Relaxed crystal structures

Zr2B (R-3m), relaxed in r2SCAN+rVV10:
{"group": "R-3m", "cell": {"a": 3.196, "c": 34.376}, "sites": [["Zr", "6c", 0, 0, 0.0501], ["Zr", "6c", 0, 0, 0.2035], ["B", "6c", 0, 0, 0.3335]]}

Zr2Pd (I4/mmm), relaxed in r2SCAN+rVV10:
{"group": "I4/mmm", "cell": {"a": 3.324, "c": 10.755}, "sites": [["Zr", "4e", 0, 0, 0.3436], ["Pd", "2a", 0, 0, 0]]}

PaZr2 (Cmcm), relaxed in r2SCAN+rVV10:
{"group": "Cmcm", "cell": {"a": 3.107, "b": 17.145, "c": 5.266}, "sites": [["Pa", "4c", 0, 0.0425, 0.25], ["Zr", "4c", 0, 0.3762, 0.25], ["Zr", "4c", 0, 0.7104, 0.25]]}

PaZr2 (P6/mmm), relaxed in r2SCAN+rVV10:
{"group": "P6/mmm", "cell": {"a": 5.217, "c": 3.064}, "sites": [["Pa", "1a", 0, 0, 0], ["Zr", "2d", "1/3", "2/3", 0.5]]}

PaZr2 (P-6m2), relaxed in r2SCAN+rVV10:
{"group": "P-6m2", "cell": {"a": 5.09, "c": 3.109}, "sites": [["Zr", "1a", 0, 0, 0], ["Pa", "1d", "1/3", "2/3", 0.5], ["Zr", "1f", "2/3", "1/3", 0.5]]}

Zr2Al (P63/mmc), relaxed in r2SCAN+rVV10:
{"group": "P6_3/mmc", "cell": {"a": 4.888, "c": 5.92}, "sites": [["Zr", "2a", 0, 0, 0], ["Zr", "2c", "1/3", "2/3", 0.25], ["Al", "2d", "1/3", "2/3", 0.75]]}
